Relaxed structures from a DFT study of the aqueous cleavage of the Si-N bond of Si(CH3)(NH2)2-NHSiH3 (a cluster model of SiCN) by HF; 3 further explicit waters

They can include metastable forms and fragments. Learned potentials proposed many of the starting structures.

The reactants' complex (1 C, 1 F, 18 H, 3 N, 3 O and 2 Si atoms, singlet), relaxed in B3LYP-D4 in a continuum of water:
28
pbc="F F F"
C 0.788 -2.416 -1.048
Si -0.343 -1.243 -0.182
N -0.586 0.141 -1.36
N -1.96 -1.734 0.136
N 0.324 -0.606 1.251
Si 1.945 -0.57 1.869
F -1.735 2.219 -0.192
O 1.975 1.424 -1.334
O 0.627 3.052 0.405
O -3.195 0.651 1.343
H 0.308 -2.777 -1.972
H 1.009 -3.286 -0.411
H 1.739 -1.932 -1.32
H -1.13 0.95 -0.931
H 0.341 0.546 -1.612
H -2.087 -2.451 0.852
H -2.557 -1.958 -0.663
H -1.057 -0.132 -2.23
H 2.423 0.823 2.052
H 2.825 -1.273 0.91
H 2.025 -1.247 3.19
H -2.685 1.313 0.81
H 1.57 2.092 -0.722
H 2.303 1.937 -2.087
H 0.672 4.003 0.228
H -0.317 2.786 0.196
H -2.869 -0.206 0.99
H -0.354 -0.105 1.831

The products' complex (1 C, 1 F, 18 H, 3 N, 3 O and 2 Si atoms, singlet), relaxed in B3LYP-D4 in a continuum of water:
28
pbc="F F F"
C 2.341 0.95 -0.921
Si 0.71 0.709 -0.027
N 1.758 0.403 1.723
N -0.089 2.03 0.809
N -1.464 -2.103 -1.66
Si -1.016 -1.633 -3.28
F -0.3 0.922 -1.403
O 0.187 -0.865 0.223
O -1.127 -1.431 2.594
O -2.209 1.157 2.428
H 2.199 1.203 -1.982
H 2.931 1.755 -0.453
H 2.948 0.031 -0.869
H 2.381 -0.404 1.632
H 2.343 1.197 1.997
H -1.459 1.478 1.849
H -0.559 2.699 0.2
H -0.423 -1.231 -0.476
H 0.453 -1.442 -3.344
H -1.376 -2.656 -4.301
H -1.722 -0.376 -3.61
H -0.617 -1.323 1.758
H -1.278 -3.077 -1.411
H -2.17 1.717 3.219
H 0.432 2.544 1.518
H 1.136 0.2 2.511
H -2.429 -1.893 -1.397
H -1.578 -0.562 2.674

An intermediate (1 C, 1 F, 18 H, 3 N, 3 O and 2 Si atoms, singlet), relaxed in B3LYP-D4 in a continuum of water:
28
pbc="F F F"
C -0.101 -1.482 -2.629
Si 0.041 -0.758 -0.904
N -1.227 -1.038 0.281
N 0.868 -2.527 -0.264
N 1.511 0.041 -0.423
Si 1.858 1.728 -0.533
F -0.66 0.798 -1.315
O -0.988 2.575 2.569
O -2.361 2.434 0.125
O -0.318 -0.067 2.721
H -0.773 -2.357 -2.627
H 0.882 -1.826 -2.989
H -0.495 -0.753 -3.353
H -1.484 -2 0.499
H -2.081 -0.498 0.143
H 0.248 -3.325 -0.432
H 1.083 -2.529 0.738
H -0.167 3.042 2.351
H 3.263 1.908 -0.076
H 0.999 2.58 0.329
H 1.764 2.266 -1.916
H -1.771 1.861 -0.403
H 2.273 -0.518 -0.045
H -0.84 -0.515 3.404
H 1.744 -2.738 -0.753
H -0.65 -0.441 1.85
H -1.9 2.514 0.991
H -0.718 1.625 2.661

An intermediate (1 C, 1 F, 18 H, 3 N, 3 O and 2 Si atoms, singlet), relaxed in B3LYP-D4 in a continuum of water:
28
pbc="F F F"
C 1.796 1.291 0.917
Si 0.948 -0.168 0.095
N -0.829 0.676 0.437
N 2.719 -1.036 -0.347
N 0.522 -1.567 1.04
Si -0.824 -1.994 2.037
F -1.371 0.81 -2.757
O -3.021 -0.5 -1.255
O 0.702 -0.144 -1.545
O -1.083 3.02 -1.44
H 1.63 2.203 0.319
H 2.881 1.165 1.045
H 1.357 1.471 1.912
H -1.013 0.861 1.428
H -0.866 1.596 -0.032
H 3.293 -1.242 0.477
H 2.614 -1.913 -0.867
H 1.228 -2.303 1.05
H -2.072 -2.231 1.263
H -1.138 -0.929 3.027
H -0.472 -3.24 2.76
H -1.252 2.224 -2.02
H -2.432 -0.034 -1.913
H -2.89 -1.445 -1.423
H -1.638 0.155 0.059
H -0.121 0.229 -1.968
H 3.274 -0.415 -0.942
H -1.942 3.459 -1.355

An intermediate (1 C, 1 F, 18 H, 3 N, 3 O and 2 Si atoms, singlet), relaxed in B3LYP-D4 in a continuum of water:
28
pbc="F F F"
C -0.712 1.867 0.829
Si -0.04 0.125 0.637
N -0.227 -0.089 2.689
N -1.18 -1.198 0.491
N 1.678 -0.12 0.811
Si 2.927 0.306 -0.301
F -1.634 1.183 -2.434
O -3.481 0.085 -0.711
O 0.124 0.251 -1.185
O 0.703 -2.096 -2.447
H -0.744 2.422 -0.119
H -1.732 1.846 1.246
H -0.082 2.436 1.533
H 0.102 -0.994 3.041
H -1.202 0.004 2.99
H -1.107 -1.781 -0.341
H 1.61 -2.063 -2.79
H 2.027 -0.391 1.729
H 4.219 0.176 0.424
H 2.818 1.704 -0.797
H 2.998 -0.574 -1.498
H -2.786 -0.382 -0.185
H -2.949 0.54 -1.399
H 0.356 -0.591 -1.651
H 0.3 0.631 3.192
H -0.755 0.74 -1.815
H -1.381 -1.793 1.292
H 0.149 -2.242 -3.229

An intermediate (1 C, 1 F, 18 H, 3 N, 3 O and 2 Si atoms, singlet), relaxed in B3LYP-D4 in a continuum of water:
28
pbc="F F F"
C -0.876 1.236 2.076
Si -0.291 0.075 0.721
N -0.149 -1.428 2.206
N -1.419 -1.024 -0.07
N 1.425 -0.143 0.486
Si 2.503 0.95 -0.298
F -1.962 3.072 -0.742
O -0.088 0.226 -3.151
O -0.394 1.276 -0.597
O -0.003 -2.306 -2.084
H -0.949 2.278 1.733
H -1.871 0.931 2.442
H -0.189 1.21 2.937
H 0.143 -2.34 1.839
H -1.042 -1.579 2.684
H -2.103 -0.573 -0.678
H -0.525 -1.931 -1.312
H 1.897 -0.886 0.998
H 3.885 0.492 0.014
H 2.374 2.353 0.18
H 2.375 0.984 -1.778
H -0.003 -0.725 -2.892
H 0.799 0.484 -3.443
H -0.279 0.923 -1.513
H 0.527 -1.174 2.932
H -1.285 2.285 -0.662
H -1.9 -1.729 0.486
H -0.599 -2.937 -2.513

An intermediate (1 C, 1 F, 18 H, 3 N, 3 O and 2 Si atoms, singlet), relaxed in B3LYP-D4 in a continuum of water:
28
pbc="F F F"
C 0.648 1.178 1.037
Si -0.096 -0.285 0.045
N -1.97 0.38 0.277
N 1.707 -1.017 -0.414
N -0.25 -1.389 1.471
Si -0.877 -2.974 1.495
F -0.773 -1.59 -0.919
O -1.264 3.051 -1.467
O -0.035 0.65 -1.507
O 2.391 1.602 -2.196
H 0.894 2.051 0.413
H 1.574 0.873 1.554
H -0.049 1.52 1.822
H -2.232 0.391 1.265
H -2.106 1.327 -0.091
H 2.21 -1.301 0.43
H 1.632 -1.847 -1.008
H 0.057 -1.017 2.367
H -0.82 -3.486 2.897
H -0.124 -3.957 0.66
H -2.302 -3.091 1.065
H 1.473 1.301 -1.963
H -0.785 3.576 -0.81
H -0.767 2.191 -1.509
H -2.642 -0.226 -0.201
H -0.383 0.139 -2.251
H 2.295 -0.342 -0.914
H 2.594 2.293 -1.548

An intermediate (1 C, 1 F, 18 H, 3 N, 3 O and 2 Si atoms, singlet), relaxed in B3LYP-D4 in a continuum of water:
28
pbc="F F F"
C 0.718 1.108 -1.973
Si -0.415 0.622 -0.504
N -0.511 -1.237 -1.129
N -2.049 1.033 -1.578
N 1.181 0.214 0.607
Si 1.37 1.013 2.192
F -0.493 2.218 0.141
O -1.453 0.051 0.787
O 1.211 -2.504 0.626
O -0.741 -2.132 2.366
H 1.268 2.036 -1.751
H 1.469 0.326 -2.18
H 0.164 1.272 -2.913
H -0.322 -1.331 -2.13
H -1.429 -1.655 -0.953
H -2.052 2.02 -1.851
H -2.123 0.495 -2.447
H -1.726 0.764 1.38
H 2.334 0.221 2.993
H 1.919 2.367 1.962
H 0.079 1.081 2.901
H 2.101 -2.876 0.691
H 2.004 0.452 0.042
H -1.084 -1.352 1.874
H -2.912 0.868 -1.051
H 0.187 -1.836 -0.623
H 1.251 -0.853 0.709
H 0.053 -2.384 1.81

An intermediate (1 C, 1 F, 18 H, 3 N, 3 O and 2 Si atoms, singlet), relaxed in B3LYP-D4 in a continuum of water:
28
pbc="F F F"
C 1.427 1.296 -0.925
Si 0.065 0.052 -0.372
N 0.435 0.214 1.408
N -1.27 1.535 -0.369
N 1.336 -1.559 -0.584
Si 1.548 -2.22 -2.234
F -0.396 -0.247 -2.055
O -1.213 -1.095 0.068
O -2.974 -0.333 2.024
O -1.249 1.795 2.81
H 2.428 0.839 -0.999
H 1.204 1.744 -1.907
H 1.513 2.126 -0.201
H 1.392 0.515 1.594
H -0.562 1.239 2.295
H -0.922 2.365 0.117
H -1.495 1.821 -1.325
H -1.691 -1.412 -0.709
H 2.008 -1.146 -3.132
H 2.597 -3.27 -2.169
H 0.283 -2.841 -2.667
H -2.359 -0.659 1.319
H 2.241 -1.289 -0.185
H -0.966 1.753 3.736
H -2.151 1.275 0.081
H 0.291 -0.647 1.937
H 0.973 -2.285 0.043
H -2.491 0.433 2.402
